Relaxed structures from a DFT study of CH3N(CH2)CHCN(CH2)CH3 adsorbed on Ni-terminated δ-Ni2Si(100) (axes b < a < c)

They can include metastable forms and reference structures, such as a clean host or a free molecule. Learned potentials proposed many of the starting structures, and made any amorphous part.

A slab (C6H11N2Ni48Si24), relaxed in rev-vdW-DF2 with the first 32 atoms held:
91
Lattice="10.2355 0 0 -0.551 10.2207 0 0 0 25" pbc="T T F"
Ni 0.311 1.679 6
Ni 7.85 4.234 6
Ni 5.154 6.789 6
Ni 2.457 9.344 6
Ni 4.737 0.949 6.646
Ni 2.041 3.504 6.646
Ni 9.58 6.059 6.646
Ni 6.883 8.614 6.646
Si 9.008 0.055 6.872
Si 6.311 2.61 6.872
Si 3.615 5.165 6.872
Si 0.918 7.72 6.872
Si 2.542 1.332 7.232
Si -0.155 3.887 7.232
Si 7.384 6.443 7.232
Si 4.687 8.998 7.232
Ni 8.507 2.226 7.459
Ni 5.81 4.782 7.459
Ni 3.114 7.337 7.459
Ni 0.417 9.892 7.459
Ni 6.777 0.401 8.104
Ni 4.081 2.956 8.104
Ni 1.384 5.511 8.104
Ni 8.923 8.067 8.104
Ni 0.762 2.154 8.508
Ni 8.3 4.709 8.508
Ni 5.604 7.264 8.508
Ni 2.907 9.819 8.508
Ni 9.268 0.329 9.154
Ni 6.571 2.884 9.154
Ni 3.874 5.439 9.154
Ni 1.178 7.994 9.154
Si 4.973 1.22 9.275
Si 7.139 8.871 9.267
Si 2.29 3.782 9.401
Si 9.853 6.32 9.372
Si 8.762 2.497 9.702
Si 6.044 5.027 9.787
Si 3.343 7.576 9.796
Si 0.641 10.143 9.796
Ni 7.631 6.681 9.913
Ni 4.932 9.258 9.896
Ni 2.758 1.577 9.959
Ni 0.086 4.136 9.992
Ni 7.241 0.888 10.547
Ni 4.45 3.42 10.541
Ni 1.804 5.947 10.538
Ni 9.37 8.467 10.537
Ni 5.209 6.871 11.032
Ni 2.508 9.377 11.041
Ni 0.216 1.757 11.109
Ni 7.922 4.176 11.083
Ni 4.749 0.916 11.489
Ni 6.87 8.628 11.475
Ni 9.543 6.066 11.618
Ni 2.054 3.432 11.662
Si 6.299 2.586 11.92
Si 8.972 0.051 11.963
Ni 5.795 4.807 12.17
Si 7.382 6.476 12.227
Ni 3.086 7.276 12.223
Si 4.654 8.97 12.236
Ni 0.42 9.891 12.196
Si 2.604 1.304 12.311
Si -0.192 3.86 12.331
Si 3.55 5.045 12.345
Si 0.838 7.664 12.312
Ni 8.429 2.198 12.699
Ni 6.723 0.365 12.896
Ni 1.345 5.474 12.898
Ni 4.281 2.863 13
Ni 8.823 8.185 12.956
C 7.733 0.83 14.444
H 6.517 4.922 14.38
H 7.039 8.475 14.688
C 8.079 8.823 14.707
C 7.733 2.231 14.789
C 5.26 2.474 14.778
H 0.274 1.01 14.946
H 5.183 1.387 14.879
N 8.104 10.216 15.013
N 6.562 2.93 15.052
H 8.588 2.698 15.29
C 6.7 4.35 15.32
H 4.534 3.028 15.391
H 8.696 8.264 15.426
C 9.852 0.51 15.681
H 7.715 4.575 15.671
H 5.958 4.665 16.065
H -0.385 9.897 16.13
H 9.579 1.222 16.472

A slab (C6H11N2Ni48Si24), relaxed in rev-vdW-DF2 with the first 32 atoms held:
91
Lattice="10.2355 0 0 -0.551 10.2207 0 0 0 25" pbc="T T F"
Ni 0.311 1.679 6
Ni 7.85 4.234 6
Ni 5.154 6.789 6
Ni 2.457 9.344 6
Ni 4.737 0.949 6.646
Ni 2.041 3.504 6.646
Ni 9.58 6.059 6.646
Ni 6.883 8.614 6.646
Si 9.008 0.055 6.872
Si 6.311 2.61 6.872
Si 3.615 5.165 6.872
Si 0.918 7.72 6.872
Si 2.542 1.332 7.232
Si -0.155 3.887 7.232
Si 7.384 6.443 7.232
Si 4.687 8.998 7.232
Ni 8.507 2.226 7.459
Ni 5.81 4.782 7.459
Ni 3.114 7.337 7.459
Ni 0.417 9.892 7.459
Ni 6.777 0.401 8.104
Ni 4.081 2.956 8.104
Ni 1.384 5.511 8.104
Ni 8.923 8.067 8.104
Ni 0.762 2.154 8.508
Ni 8.3 4.709 8.508
Ni 5.604 7.264 8.508
Ni 2.907 9.819 8.508
Ni 9.268 0.329 9.154
Ni 6.571 2.884 9.154
Ni 3.874 5.439 9.154
Ni 1.178 7.994 9.154
Si 4.994 1.231 9.341
Si 9.848 6.328 9.343
Si 7.143 8.889 9.31
Si 2.301 3.778 9.365
Si 8.745 2.478 9.752
Si 6.036 5.021 9.791
Si 3.341 7.581 9.792
Si 0.639 10.124 9.795
Ni 2.771 1.571 9.943
Ni 0.082 4.131 9.929
Ni 7.62 6.686 9.906
Ni 4.932 9.264 9.911
Ni 4.477 3.405 10.528
Ni 1.807 5.948 10.531
Ni 7.243 0.919 10.612
Ni 9.345 8.465 10.56
Ni 0.285 1.703 11.038
Ni 2.493 9.382 11.045
Ni 7.877 4.194 11.053
Ni 5.174 6.829 11.052
Ni 6.842 8.599 11.515
Ni 4.739 0.915 11.571
Ni 2.008 3.448 11.596
Ni 9.531 6.031 11.567
Si 8.384 10.202 12.133
Si 6.261 2.542 12.21
Si -0.186 3.866 12.236
Ni 5.769 4.75 12.21
Si 7.356 6.415 12.206
Ni 3.057 7.3 12.235
Si 4.652 8.966 12.226
Ni 0.386 9.857 12.217
Si 2.532 1.293 12.278
Si 3.531 5.081 12.32
Si 0.809 7.636 12.302
Ni 8.512 2.203 12.56
Ni 4.06 2.9 12.893
Ni 1.327 5.463 12.884
Ni 6.75 0.353 12.999
Ni 8.811 8.045 12.981
C 8.753 2.366 14.511
C 7.418 0.358 14.707
H 6.34 6.384 14.698
H 9.797 2.535 14.823
H 8.152 3.24 14.827
C 8.467 8.153 14.946
N 8.27 1.193 15.258
H 9.026 9.043 15.261
C 6.374 9.361 15.275
H 8.913 7.244 15.37
N 7.099 8.24 15.367
H 5.316 9.286 15.529
C 6.403 6.979 15.626
H 5.386 7.18 15.982
H 6.959 6.405 16.38
H 9.868 0.95 16.6
C 8.772 1.044 16.626
H 8.333 0.155 17.095
H 8.514 1.94 17.209

A slab (C6H11N2Ni48Si24), relaxed in rev-vdW-DF2 with the first 32 atoms held:
91
Lattice="10.2355 0 0 -0.551 10.2207 0 0 0 25" pbc="T T F"
Ni 0.311 1.679 6
Ni 7.85 4.234 6
Ni 5.154 6.789 6
Ni 2.457 9.344 6
Ni 4.737 0.949 6.646
Ni 2.041 3.504 6.646
Ni 9.58 6.059 6.646
Ni 6.883 8.614 6.646
Si 9.008 0.055 6.872
Si 6.311 2.61 6.872
Si 3.615 5.165 6.872
Si 0.918 7.72 6.872
Si 2.542 1.332 7.232
Si -0.155 3.887 7.232
Si 7.384 6.443 7.232
Si 4.687 8.998 7.232
Ni 8.507 2.226 7.459
Ni 5.81 4.782 7.459
Ni 3.114 7.337 7.459
Ni 0.417 9.892 7.459
Ni 6.777 0.401 8.104
Ni 4.081 2.956 8.104
Ni 1.384 5.511 8.104
Ni 8.923 8.067 8.104
Ni 0.762 2.154 8.508
Ni 8.3 4.709 8.508
Ni 5.604 7.264 8.508
Ni 2.907 9.819 8.508
Ni 9.268 0.329 9.154
Ni 6.571 2.884 9.154
Ni 3.874 5.439 9.154
Ni 1.178 7.994 9.154
Si 4.997 1.215 9.282
Si 2.288 3.778 9.28
Si 9.834 6.34 9.368
Si 7.152 8.884 9.362
Si 8.732 2.457 9.795
Si 6.043 5.024 9.782
Si 3.332 7.577 9.79
Si 0.633 10.12 9.803
Ni 2.771 1.576 9.865
Ni 0.07 4.138 9.914
Ni 7.618 6.689 9.947
Ni 4.928 9.242 9.901
Ni 4.497 3.39 10.547
Ni 9.338 8.503 10.547
Ni 7.197 0.817 10.571
Ni 1.771 5.957 10.561
Ni 7.897 4.278 11.042
Ni 5.194 6.834 11.037
Ni 0.346 1.708 11.062
Ni 2.487 9.385 11.06
Ni 4.708 0.947 11.484
Ni 2.026 3.473 11.478
Ni 9.589 6.027 11.608
Ni 6.85 8.621 11.602
Si 6.255 2.565 12.127
Si 3.572 5.106 12.088
Si 2.536 1.322 12.167
Ni 8.478 2.192 12.234
Si -0.161 3.853 12.234
Ni 5.805 4.777 12.236
Ni 3.077 7.309 12.224
Si 4.653 8.989 12.197
Si 7.381 6.441 12.272
Ni 0.381 9.854 12.256
Si 0.849 7.611 12.36
Si 8.35 10.203 12.351
Ni 4.079 2.978 12.924
Ni 8.886 8.032 12.918
Ni 6.597 0.425 13.001
Ni 1.429 5.345 12.993
C 3.275 2.544 14.594
C 5.847 0.917 14.811
C 2.103 4.674 14.773
H 5.943 2 14.941
H 3.093 5.14 14.867
N 2.209 3.275 15.044
C 3.412 1.226 15.127
H 0.724 1.763 15.112
H 4.592 8.701 15.118
N 4.538 0.491 15.165
H 6.577 0.356 15.416
H 1.374 5.128 15.46
H 2.864 8.946 15.475
H 2.561 0.713 15.587
C 1.05 2.644 15.69
H 0.224 3.363 15.703
C 3.874 9.333 15.659
H 1.28 2.343 16.724
H 4.103 9.303 16.736

A slab (C6H11N2Ni48Si24), relaxed in rev-vdW-DF2 with the first 32 atoms held:
91
Lattice="10.2355 0 0 -0.551 10.2207 0 0 0 25" pbc="T T F"
Ni 0.311 1.679 6
Ni 7.85 4.234 6
Ni 5.154 6.789 6
Ni 2.457 9.344 6
Ni 4.737 0.949 6.646
Ni 2.041 3.504 6.646
Ni 9.58 6.059 6.646
Ni 6.883 8.614 6.646
Si 9.008 0.055 6.872
Si 6.311 2.61 6.872
Si 3.615 5.165 6.872
Si 0.918 7.72 6.872
Si 2.542 1.332 7.232
Si -0.155 3.887 7.232
Si 7.384 6.443 7.232
Si 4.687 8.998 7.232
Ni 8.507 2.226 7.459
Ni 5.81 4.782 7.459
Ni 3.114 7.337 7.459
Ni 0.417 9.892 7.459
Ni 6.777 0.401 8.104
Ni 4.081 2.956 8.104
Ni 1.384 5.511 8.104
Ni 8.923 8.067 8.104
Ni 0.762 2.154 8.508
Ni 8.3 4.709 8.508
Ni 5.604 7.264 8.508
Ni 2.907 9.819 8.508
Ni 9.268 0.329 9.154
Ni 6.571 2.884 9.154
Ni 3.874 5.439 9.154
Ni 1.178 7.994 9.154
Si 2.301 3.771 9.35
Si 9.828 6.32 9.297
Si 5.002 1.222 9.366
Si 7.132 8.893 9.37
Si 8.732 2.457 9.791
Si 6.04 5.025 9.799
Si 3.357 7.591 9.757
Si 0.638 10.152 9.779
Ni 2.785 1.584 9.93
Ni 0.09 4.14 9.919
Ni 7.616 6.689 9.927
Ni 4.924 9.244 9.936
Ni 7.174 0.82 10.527
Ni 4.503 3.401 10.532
Ni 9.283 8.533 10.545
Ni 1.881 5.961 10.579
Ni 0.385 1.788 11.018
Ni 7.918 4.263 11.045
Ni 2.511 9.373 11.023
Ni 5.112 6.83 11.079
Ni 9.61 5.999 11.52
Ni 4.695 0.932 11.599
Ni 2.019 3.572 11.61
Ni 6.892 8.546 11.627
Si 0.906 7.754 11.801
Ni 8.459 2.103 12.16
Ni 5.812 4.752 12.227
Si 3.579 5.141 12.198
Si 7.406 6.399 12.231
Ni 0.388 9.93 12.189
Si 2.511 1.401 12.267
Si 6.235 2.529 12.277
Si -0.141 3.82 12.291
Si 4.678 8.98 12.252
Si 8.382 10.113 12.393
Ni 3.061 7.361 12.463
Ni 6.727 0.345 12.907
Ni 4.052 2.963 12.904
Ni 9.065 7.909 12.98
Ni 1.301 5.705 13.05
C 9.566 3.545 14.17
H 8.682 2.902 14.334
C -0.168 5.877 14.274
H 1.127 9.777 14.309
C 2.13 7.032 14.476
H 3.052 7.656 14.499
H 0.197 3.066 14.662
N 9.316 4.865 14.728
C -0.249 7.232 14.785
H 7.238 5.051 15.04
N 1.026 7.775 14.986
H 2.332 6.117 15.064
C 1.167 9.182 15.26
H 9.256 7.539 15.546
C 8.174 5.007 15.628
H 2.125 9.38 15.759
H 0.334 9.524 15.891
H 8.265 5.922 16.224
H 8.131 4.141 16.302

A slab (C6H11N2Ni48Si24), relaxed in rev-vdW-DF2 with the first 32 atoms held:
91
Lattice="10.2355 0 0 -0.551 10.2207 0 0 0 25" pbc="T T F"
Ni 0.311 1.679 6
Ni 7.85 4.234 6
Ni 5.154 6.789 6
Ni 2.457 9.344 6
Ni 4.737 0.949 6.646
Ni 2.041 3.504 6.646
Ni 9.58 6.059 6.646
Ni 6.883 8.614 6.646
Si 9.008 0.055 6.872
Si 6.311 2.61 6.872
Si 3.615 5.165 6.872
Si 0.918 7.72 6.872
Si 2.542 1.332 7.232
Si -0.155 3.887 7.232
Si 7.384 6.443 7.232
Si 4.687 8.998 7.232
Ni 8.507 2.226 7.459
Ni 5.81 4.782 7.459
Ni 3.114 7.337 7.459
Ni 0.417 9.892 7.459
Ni 6.777 0.401 8.104
Ni 4.081 2.956 8.104
Ni 1.384 5.511 8.104
Ni 8.923 8.067 8.104
Ni 0.762 2.154 8.508
Ni 8.3 4.709 8.508
Ni 5.604 7.264 8.508
Ni 2.907 9.819 8.508
Ni 9.268 0.329 9.154
Ni 6.571 2.884 9.154
Ni 3.874 5.439 9.154
Ni 1.178 7.994 9.154
Si 4.993 1.206 9.267
Si 2.276 3.775 9.275
Si 9.829 6.337 9.401
Si 7.156 8.875 9.372
Si 6.065 5.052 9.703
Si 8.731 2.478 9.796
Si 3.347 7.582 9.787
Si 0.646 10.131 9.796
Ni 2.786 1.592 9.896
Ni 4.934 9.236 9.913
Ni 0.061 4.132 9.959
Ni 7.625 6.691 9.992
Ni 7.224 0.802 10.537
Ni 4.544 3.443 10.546
Ni 1.753 5.975 10.54
Ni 9.343 8.503 10.539
Ni 0.362 1.712 11.041
Ni 2.512 9.426 11.032
Ni 7.755 4.312 11.109
Ni 5.226 6.732 11.082
Ni 4.724 0.963 11.476
Ni 2.052 3.471 11.489
Ni 6.847 8.621 11.619
Ni 9.593 5.987 11.662
Si 3.602 5.142 11.92
Si 6.276 2.607 11.962
Si 2.509 1.305 12.237
Ni 8.509 2.226 12.196
Ni 3.099 7.362 12.17
Si 4.686 9.032 12.228
Ni 0.389 9.832 12.223
Si 8.928 -0.001 12.311
Si -0.092 3.86 12.311
Si 7.347 6.416 12.331
Si 0.854 7.6 12.345
Ni 5.732 4.754 12.698
Ni 4.027 2.92 12.896
Ni 8.883 8.029 12.899
Ni 6.678 0.52 12.956
Ni 1.584 5.418 13
C 5.035 3.387 14.443
H 3.818 7.478 14.38
H 4.897 0.81 14.692
C 5.936 1.16 14.708
C 5.035 4.787 14.79
C 2.562 5.03 14.778
H 2.486 3.943 14.879
N 5.96 2.554 15.011
H 7.788 3.619 14.964
N 3.864 5.486 15.053
H 5.89 5.254 15.291
C 4.002 6.905 15.321
H 6.556 0.604 15.428
H 1.836 5.584 15.392
C 7.151 3.075 15.686
H 5.017 7.132 15.671
H 7.726 2.238 16.096
H 3.26 7.221 16.066
H 6.869 3.749 16.506
